Relaxed point defects in Zr4N2H (C2/m)

Each is one defect in a periodic cell, named by the atoms that it adds and removes. Nearby atoms may have rearranged, and its site needn't be the most stable one. Unless it was free, the lattice is the bulk crystal's, which may come from another functional.

One Zr vacancy (H9N18Zr35, net moment 0.4 μB), relaxed in r2SCAN:
62
Lattice="0 -9.8222 0 -8.669 14.7332 4.9942 -26.6223 29.4665 4.9878" pbc="T T T"
Zr -2.097 -3.278 1.025
Zr -2.087 0 1.027
Zr -2.097 3.277 1.025
N -3.633 -1.645 1.274
N -3.634 1.644 1.274
N -3.651 4.911 1.259
Zr -5.249 -3.263 1.462
Zr -5.217 0 1.504
Zr -5.249 3.263 1.463
Zr -9.393 3.273 3.517
Zr -9.395 6.549 3.517
Zr -9.401 9.821 3.507
Zr -15.429 11.486 3.534
Zr -15.431 17.98 3.534
N -10.975 4.91 3.73
N -11.008 8.179 3.732
N -16.971 9.822 3.731
N -11.007 11.464 3.732
N -17.067 13 3.741
N -17.066 16.469 3.74
Zr -18.472 14.733 3.949
Zr -12.522 6.556 3.98
Zr -12.568 9.821 3.968
Zr -12.521 13.086 3.979
Zr -18.58 18.027 3.962
Zr -18.579 21.262 3.962
H -8.67 4.911 4.983
H -8.663 8.191 4.981
H -8.661 11.451 4.981
H -20.64 18.008 4.994
H -14.66 19.647 5.015
H -20.638 21.284 4.992
H -20.643 24.556 4.996
H -14.67 12.916 5.095
H -14.677 16.553 5.105
Zr -16.741 13.084 5.97
Zr -16.741 16.382 5.97
Zr -22.753 18.045 6.009
Zr -16.754 19.645 6.017
Zr -22.752 21.243 6.008
Zr -22.749 24.556 6.016
N -24.294 19.646 6.121
N -18.274 14.733 6.224
N -18.298 17.998 6.245
N -18.297 21.289 6.245
N -24.291 22.892 6.273
N -24.29 26.22 6.273
Zr -25.886 24.556 6.446
Zr -19.9 19.644 6.478
Zr -19.9 22.926 6.458
Zr -19.899 26.183 6.459
Zr -25.85 27.875 6.511
Zr -25.852 31.059 6.51
Zr -30.037 27.828 8.514
Zr -30.036 31.106 8.514
Zr -30.048 34.378 8.499
N -31.639 29.467 8.721
N -31.639 32.746 8.733
N -31.639 36.009 8.733
Zr -33.208 34.377 8.917
Zr -33.196 37.648 8.967
Zr -33.196 40.929 8.968

One N vacancy (H9N17Zr36), relaxed in r2SCAN:
62
Lattice="0 -9.8222 0 -8.669 14.7332 4.9942 -26.6223 29.4665 4.9878" pbc="T T T"
Zr -2.096 -3.277 1.029
Zr -2.092 0 1.022
Zr -2.096 3.277 1.029
N -3.662 -4.911 1.24
N -3.649 -1.628 1.238
N -3.649 1.628 1.238
Zr -5.253 -3.269 1.467
Zr -5.259 0 1.473
Zr -5.253 3.269 1.467
Zr -9.401 3.279 3.522
Zr -9.401 6.544 3.522
Zr -9.405 9.822 3.533
Zr -15.408 11.472 3.508
Zr -15.408 17.995 3.508
Zr -15.386 14.733 3.597
N -10.993 4.911 3.739
N -11.003 8.178 3.741
N -11.003 11.466 3.741
N -16.995 13.089 3.749
N -16.995 16.377 3.749
N -16.998 19.644 3.739
Zr -12.554 6.542 3.966
Zr -12.566 9.822 3.955
Zr -12.554 13.102 3.966
Zr -18.522 14.733 3.98
Zr -18.553 18.009 3.975
Zr -18.553 21.28 3.975
H -14.646 9.822 4.938
H -8.659 8.199 4.99
H -8.659 11.446 4.99
H -14.669 13.069 5.004
H -20.604 14.733 4.969
H -14.669 16.398 5.004
H -20.632 18.009 4.961
H -26.556 19.644 5.02
H -20.632 21.279 4.961
Zr -16.757 16.377 6.029
Zr -16.744 19.644 6.018
Zr -22.685 21.341 6.006
Zr -16.757 22.912 6.029
Zr -22.737 24.555 6.001
Zr -22.685 27.77 6.006
N -18.318 18.016 6.267
N -18.318 21.272 6.267
N -24.289 22.923 6.253
N -18.298 24.555 6.27
N -24.289 26.188 6.253
Zr -19.902 19.644 6.476
Zr -19.911 22.927 6.469
Zr -25.893 24.555 6.477
Zr -19.911 26.183 6.469
Zr -25.935 27.772 6.483
Zr -25.935 31.161 6.483
Zr -30.036 27.831 8.5
Zr -30.036 31.102 8.5
Zr -30.069 34.378 8.504
N -31.628 29.466 8.718
N -31.636 32.733 8.71
N -31.636 36.022 8.71
Zr -33.196 34.378 8.886
Zr -33.18 31.11 8.971
Zr -33.18 37.645 8.971
